Relaxed structures from a DFT study of the hcp Ti(0001) / C11b MoSi2(110) junction

They can include metastable forms and reference structures, such as a clean host or a free molecule. Learned potentials proposed many of the starting structures, and made any amorphous part.

The stack (15 Mo, 30 Si and 35 Ti atoms), relaxed in r2SCAN under constraints:
80
Lattice="7.8019 0 0 -3.9101 6.7513 0 0 0 34" pbc="T T F"
Ti 3.343 0.644 6.5
Ti 0.556 1.609 6.5
Ti 5.57 2.573 6.5
Ti 2.782 3.538 6.5
Ti -0.006 4.502 6.5
Ti -2.793 5.467 6.5
Ti 2.221 6.431 6.5
Ti 5.014 0.963 8.812
Ti 2.226 1.928 8.812
Ti -0.562 2.892 8.812
Ti 4.453 3.857 8.812
Ti 1.665 4.821 8.812
Ti -1.123 5.786 8.812
Ti 3.891 6.75 8.812
Ti 2.803 3.534 11.14
Ti -0.016 4.487 11.139
Ti 2.215 6.449 11.137
Ti 3.349 0.643 11.17
Ti 0.554 1.62 11.168
Ti 5.571 2.58 11.169
Ti -2.8 5.456 11.163
Ti 1.658 4.818 13.382
Ti 5.044 1.006 13.499
Ti 2.191 1.945 13.479
Ti -0.605 2.899 13.527
Ti 4.464 3.811 13.524
Ti -1.093 5.801 13.469
Ti 3.912 6.71 13.47
Ti 2.665 3.623 15.732
Ti 0.081 4.555 15.737
Ti 2.214 6.34 15.679
Ti 3.271 0.742 15.751
Ti 0.498 1.495 15.776
Ti -2.687 5.474 15.762
Ti 5.606 2.553 15.913
Si 1.636 4.89 17.915
Si 1.641 0.376 17.955
Si 6.844 0.457 17.979
Si 2.968 2.537 18.026
Si -1.063 4.865 18.024
Mo 4.273 0.357 18.131
Mo 0.325 2.679 18.132
Mo 4.188 4.841 18.129
Si 5.512 2.62 18.351
Si -0.31 1.511 20.318
Mo 2.279 1.5 20.33
Si 0.979 3.764 20.306
Si 3.569 3.763 20.331
Si -2.939 6.01 20.299
Si -0.327 6.003 20.306
Mo 2.277 6.006 20.346
Si 4.867 1.47 20.402
Mo -1.625 3.775 20.391
Si 1.632 0.391 22.59
Mo 4.225 0.38 22.623
Si 6.829 0.369 22.59
Mo 0.329 2.633 22.617
Si 2.917 2.623 22.596
Si 5.534 2.642 22.617
Si -0.978 4.881 22.616
Si 1.632 4.891 22.584
Mo 4.225 4.882 22.618
Si -0.314 1.518 24.871
Mo 2.28 1.506 24.871
Si 4.873 1.494 24.871
Si 0.969 3.744 24.871
Mo -1.624 3.756 24.871
Si 3.584 3.769 24.871
Si -2.935 5.994 24.871
Si -0.32 6.019 24.871
Mo 2.274 6.007 24.871
Si 1.638 0.393 27.138
Mo 4.232 0.381 27.138
Si 6.825 0.368 27.138
Mo 0.328 2.631 27.138
Si 2.921 2.619 27.138
Si 5.536 2.644 27.138
Si -0.983 4.869 27.138
Si 1.632 4.894 27.138
Mo 4.226 4.882 27.138

The stack (15 Mo, 30 Si and 35 Ti atoms), relaxed in r2SCAN under constraints:
80
Lattice="7.8019 0 0 -3.9101 6.7513 0 0 0 34" pbc="T T F"
Ti 3.343 0.644 6.5
Ti 0.556 1.609 6.5
Ti 5.57 2.573 6.5
Ti 2.782 3.538 6.5
Ti -0.006 4.502 6.5
Ti -2.793 5.467 6.5
Ti 2.221 6.431 6.5
Ti 5.014 0.963 8.812
Ti 2.226 1.928 8.812
Ti -0.562 2.892 8.812
Ti 4.453 3.857 8.812
Ti 1.665 4.821 8.812
Ti -1.123 5.786 8.812
Ti 3.891 6.75 8.812
Ti 3.344 0.631 11.181
Ti 0.562 1.618 11.175
Ti 5.562 2.576 11.152
Ti 2.789 3.508 11.155
Ti -0.049 4.519 11.159
Ti -2.803 5.489 11.188
Ti 2.249 6.466 11.159
Ti 1.666 4.832 13.376
Ti 5.041 0.947 13.508
Ti 2.192 1.925 13.525
Ti -0.578 2.93 13.496
Ti 4.418 3.854 13.494
Ti -1.111 5.817 13.56
Ti -3.9 6.738 13.557
Ti 1.11 3.314 15.718
Ti 6.731 1.396 15.823
Ti 3.962 2.166 15.795
Ti -1.778 4.171 15.804
Ti 3.24 5.089 15.777
Ti 0.665 6.024 15.775
Ti 1.627 0.356 15.948
Si 0.395 2.432 18.017
Si 5.596 2.514 18.001
Si 1.69 4.75 17.958
Si 4.274 0.349 18.074
Si 4.385 4.772 18.066
Mo 6.914 0.21 18.177
Mo 2.965 2.528 18.175
Mo -0.865 4.8 18.174
Si 1.725 0.265 18.388
Si -1.537 3.629 20.342
Si 3.653 3.637 20.348
Si 2.347 5.876 20.348
Si -0.254 1.377 20.36
Si 2.368 1.418 20.442
Mo 4.958 1.388 20.373
Mo 1.048 3.633 20.388
Mo -2.852 5.864 20.433
Si -0.243 5.877 20.374
Si 4.319 0.265 22.639
Si 0.407 2.519 22.633
Si 5.605 2.497 22.633
Si 1.694 4.749 22.627
Si 1.702 0.246 22.659
Mo 6.908 0.255 22.66
Mo 3.011 2.508 22.665
Mo -0.899 4.758 22.662
Si 4.304 4.759 22.659
Si -0.251 1.37 24.914
Si 2.364 1.394 24.914
Mo 4.957 1.382 24.914
Si -1.54 3.645 24.914
Mo 1.053 3.632 24.914
Si 3.647 3.62 24.914
Mo -2.851 5.883 24.914
Si -0.258 5.87 24.914
Si 2.357 5.895 24.914
Si 1.701 0.244 27.181
Si 4.316 0.269 27.181
Mo 6.909 0.257 27.181
Si 0.412 2.52 27.181
Mo 3.005 2.507 27.181
Si 5.599 2.495 27.181
Si 1.695 4.745 27.181
Mo -0.899 4.758 27.181
Si 4.309 4.77 27.181

The stack (15 Mo, 30 Si and 35 Ti atoms), relaxed in r2SCAN under constraints:
80
Lattice="7.8019 0 0 -3.9101 6.7513 0 0 0 34" pbc="T T F"
Ti 3.343 0.644 6.5
Ti 0.556 1.609 6.5
Ti 5.57 2.573 6.5
Ti 2.782 3.538 6.5
Ti -0.006 4.502 6.5
Ti -2.793 5.467 6.5
Ti 2.221 6.431 6.5
Ti 5.014 0.963 8.812
Ti 2.226 1.928 8.812
Ti -0.562 2.892 8.812
Ti 4.453 3.857 8.812
Ti 1.665 4.821 8.812
Ti -1.123 5.786 8.812
Ti 3.891 6.75 8.812
Ti 3.331 0.63 11.14
Ti 5.561 2.592 11.138
Ti 2.24 6.428 11.142
Ti 0.546 1.599 11.164
Ti 2.786 3.538 11.171
Ti -0.009 4.514 11.17
Ti -2.794 5.476 11.17
Ti 5.004 0.961 13.384
Ti 2.253 1.946 13.471
Ti -0.544 2.854 13.474
Ti 4.48 3.902 13.501
Ti 1.626 4.84 13.483
Ti -1.169 5.795 13.53
Ti 3.899 6.706 13.528
Ti 3.423 0.699 15.741
Ti 5.558 2.483 15.681
Ti 2.097 6.52 15.738
Ti 0.66 1.62 15.765
Ti 2.707 3.637 15.754
Ti -0.068 4.391 15.781
Ti -2.75 5.441 15.917
Si 4.975 1.039 17.919
Si 2.277 1.013 18.026
Si 1.069 3.275 17.96
Si -1.532 3.361 17.979
Si 2.392 5.438 18.035
Mo -0.274 0.991 18.133
Mo 3.702 3.258 18.136
Mo -0.247 5.579 18.137
Si -2.866 5.523 18.353
Si 0.398 2.16 20.302
Si 3.01 2.153 20.309
Si -0.884 4.412 20.321
Mo 1.706 4.401 20.334
Si 0.406 6.665 20.31
Si 2.996 6.664 20.335
Mo 5.615 2.156 20.35
Si 4.294 4.371 20.405
Mo -2.197 6.676 20.393
Mo -0.241 1.032 22.622
Si 2.358 1.031 22.619
Si 4.968 1.041 22.588
Si -1.547 3.271 22.594
Si 1.057 3.292 22.594
Mo 3.651 3.282 22.626
Si -2.842 5.544 22.62
Mo -0.245 5.535 22.621
Si 2.343 5.525 22.6
Si 0.399 2.146 24.875
Si 3.014 2.171 24.875
Mo 5.607 2.158 24.875
Si -0.89 4.421 24.875
Mo 1.703 4.409 24.875
Si 4.297 4.396 24.875
Si 0.393 6.647 24.875
Mo -2.201 6.659 24.875
Si 3.008 6.672 24.875
Mo -0.243 1.033 27.142
Si 2.351 1.021 27.142
Si 4.966 1.045 27.142
Si -1.553 3.271 27.142
Si 1.062 3.296 27.142
Mo 3.655 3.283 27.142
Si -2.842 5.546 27.142
Mo -0.249 5.534 27.142
Si 2.345 5.521 27.142

The stack (15 Mo, 30 Si and 35 Ti atoms, net moment 9 μB), relaxed in r2SCAN under constraints:
80
Lattice="7.8019 0 0 -3.9101 6.7513 0 0 0 34" pbc="T T F"
Ti 3.343 0.644 6.5
Ti 0.556 1.609 6.5
Ti 5.57 2.573 6.5
Ti 2.782 3.538 6.5
Ti -0.006 4.502 6.5
Ti -2.793 5.467 6.5
Ti 2.221 6.431 6.5
Ti 5.014 0.963 8.812
Ti 2.226 1.928 8.812
Ti -0.562 2.892 8.812
Ti 4.453 3.857 8.812
Ti 1.665 4.821 8.812
Ti -1.123 5.786 8.812
Ti 3.891 6.75 8.812
Ti 3.331 0.629 11.156
Ti 0.545 1.596 11.181
Ti 5.561 2.589 11.154
Ti 2.786 3.537 11.189
Ti -0.011 4.513 11.187
Ti -2.794 5.474 11.19
Ti 2.239 6.427 11.158
Ti 5.003 0.959 13.405
Ti 2.251 1.943 13.488
Ti -0.545 2.853 13.492
Ti 4.48 3.898 13.519
Ti 1.626 4.838 13.502
Ti -1.168 5.793 13.548
Ti 3.897 6.704 13.547
Ti 5.559 2.483 15.702
Ti 3.424 0.699 15.761
Ti 0.659 1.618 15.784
Ti 2.707 3.634 15.774
Ti -0.067 4.389 15.801
Ti 2.096 6.518 15.759
Ti -2.753 5.436 15.936
Si 4.975 1.04 17.941
Si 2.277 1.016 18.048
Si 1.069 3.276 17.982
Si -1.532 3.362 18.002
Si 2.392 5.438 18.057
Mo -0.273 0.991 18.154
Mo 3.701 3.26 18.157
Mo -0.247 5.58 18.158
Si -2.865 5.525 18.374
Si 0.398 2.161 20.324
Si 3.01 2.154 20.332
Si -0.883 4.413 20.343
Si 0.406 6.666 20.332
Mo 5.615 2.157 20.372
Mo 1.706 4.402 20.357
Si 4.295 4.372 20.427
Mo -2.197 6.677 20.416
Si 2.997 6.665 20.358
Mo -0.24 1.033 22.645
Si 2.358 1.032 22.643
Si 4.969 1.042 22.611
Si -1.546 3.273 22.617
Si 1.058 3.294 22.617
Mo 3.652 3.283 22.649
Si -2.841 5.545 22.643
Mo -0.245 5.536 22.644
Si 2.343 5.526 22.623
Si 0.4 2.147 24.899
Si 3.015 2.172 24.899
Mo 5.609 2.16 24.899
Si -0.889 4.423 24.899
Mo 1.705 4.41 24.899
Si 4.298 4.398 24.899
Si 0.394 6.648 24.899
Mo -2.199 6.661 24.899
Si 3.009 6.673 24.899
Mo -0.241 1.034 27.166
Si 2.352 1.022 27.166
Si 4.967 1.047 27.166
Si -1.552 3.272 27.166
Si 1.063 3.297 27.166
Mo 3.657 3.285 27.166
Si -2.841 5.548 27.166
Mo -0.247 5.535 27.166
Si 2.346 5.523 27.166

One of the parted halves (35 Ti atoms), relaxed in r2SCAN with the first 14 atoms held:
35
Lattice="7.8019 0 0 -3.9101 6.7513 0 0 0 34" pbc="T T F"
Ti 3.343 0.644 6.5
Ti 0.556 1.609 6.5
Ti 5.57 2.573 6.5
Ti 2.782 3.538 6.5
Ti -0.006 4.502 6.5
Ti -2.793 5.467 6.5
Ti 2.221 6.431 6.5
Ti 5.014 0.963 8.812
Ti 2.226 1.928 8.812
Ti -0.562 2.892 8.812
Ti 4.453 3.857 8.812
Ti 1.665 4.821 8.812
Ti -1.123 5.786 8.812
Ti 3.891 6.75 8.812
Ti 3.346 0.644 11.138
Ti 0.557 1.609 11.138
Ti 5.571 2.577 11.138
Ti 2.784 3.54 11.138
Ti -0.004 4.503 11.138
Ti -2.793 5.469 11.138
Ti 2.223 6.436 11.138
Ti 5.014 0.963 13.515
Ti 2.223 1.923 13.51
Ti -0.553 2.882 13.512
Ti 4.459 3.856 13.517
Ti 1.665 4.825 13.509
Ti -1.124 5.776 13.513
Ti -3.905 6.746 13.517
Ti 3.341 0.64 15.66
Ti 0.56 1.605 15.675
Ti 5.576 2.573 15.666
Ti 2.78 3.536 15.658
Ti -0.003 4.498 15.664
Ti -2.791 5.466 15.675
Ti 2.222 6.43 15.665

One of the parted halves (35 Ti atoms, net moment 17.7 μB), relaxed in r2SCAN with the first 14 atoms held:
35
Lattice="7.8019 0 0 -3.9101 6.7513 0 0 0 34" pbc="T T F"
Ti 3.343 0.644 6.5
Ti 0.556 1.609 6.5
Ti 5.57 2.573 6.5
Ti 2.782 3.538 6.5
Ti -0.006 4.502 6.5
Ti -2.793 5.467 6.5
Ti 2.221 6.431 6.5
Ti 5.014 0.963 8.812
Ti 2.226 1.928 8.812
Ti -0.562 2.892 8.812
Ti 4.453 3.857 8.812
Ti 1.665 4.821 8.812
Ti -1.123 5.786 8.812
Ti 3.891 6.75 8.812
Ti 3.342 0.644 11.157
Ti 0.555 1.609 11.157
Ti 5.569 2.573 11.157
Ti 2.781 3.538 11.157
Ti -0.007 4.502 11.157
Ti -2.794 5.467 11.157
Ti 2.22 6.432 11.157
Ti 5.015 0.962 13.545
Ti 2.226 1.926 13.545
Ti -0.559 2.888 13.545
Ti 4.455 3.855 13.545
Ti 1.666 4.821 13.545
Ti -1.123 5.782 13.546
Ti -3.909 6.748 13.545
Ti 3.343 0.644 15.745
Ti 0.555 1.607 15.748
Ti 5.57 2.574 15.746
Ti 2.782 3.537 15.744
Ti -0.006 4.501 15.745
Ti -2.795 5.466 15.747
Ti 2.22 6.432 15.746

One of the parted halves (15 Mo and 30 Si atoms), relaxed in r2SCAN with the first 18 atoms held:
45
Lattice="7.8019 0 0 -3.9101 6.7513 0 0 0 34" pbc="T T F"
Si 0.4 2.147 24.899
Si 3.015 2.172 24.899
Mo 5.609 2.16 24.899
Si -0.889 4.423 24.899
Mo 1.705 4.41 24.899
Si 4.298 4.398 24.899
Si 0.394 6.648 24.899
Mo -2.199 6.661 24.899
Si 3.009 6.673 24.899
Mo -0.241 1.034 27.166
Si 2.352 1.022 27.166
Si 4.967 1.047 27.166
Si -1.552 3.272 27.166
Si 1.063 3.297 27.166
Mo 3.657 3.285 27.166
Si -2.841 5.548 27.166
Mo -0.247 5.535 27.166
Si 2.346 5.523 27.166
Si 2.347 1.01 18.107
Si 4.976 1.058 18.107
Si -1.557 3.26 18.107
Si 1.072 3.309 18.107
Si 2.341 5.511 18.107
Si -2.832 5.559 18.107
Mo -0.239 1.034 18.195
Mo 3.659 3.284 18.195
Mo -0.246 5.535 18.195
Si 0.4 2.144 20.347
Si 3.018 2.175 20.347
Si -0.886 4.425 20.347
Si 4.298 4.394 20.347
Si 0.394 6.645 20.347
Si 3.012 6.676 20.347
Mo 5.61 2.159 20.392
Mo 1.706 4.41 20.392
Mo -2.198 6.66 20.392
Mo -0.24 1.034 22.644
Si 2.357 1.028 22.629
Si 4.964 1.04 22.629
Si -1.547 3.278 22.629
Si 1.06 3.291 22.629
Mo 3.657 3.285 22.644
Si -2.844 5.541 22.629
Mo -0.247 5.535 22.644
Si 2.351 5.529 22.629
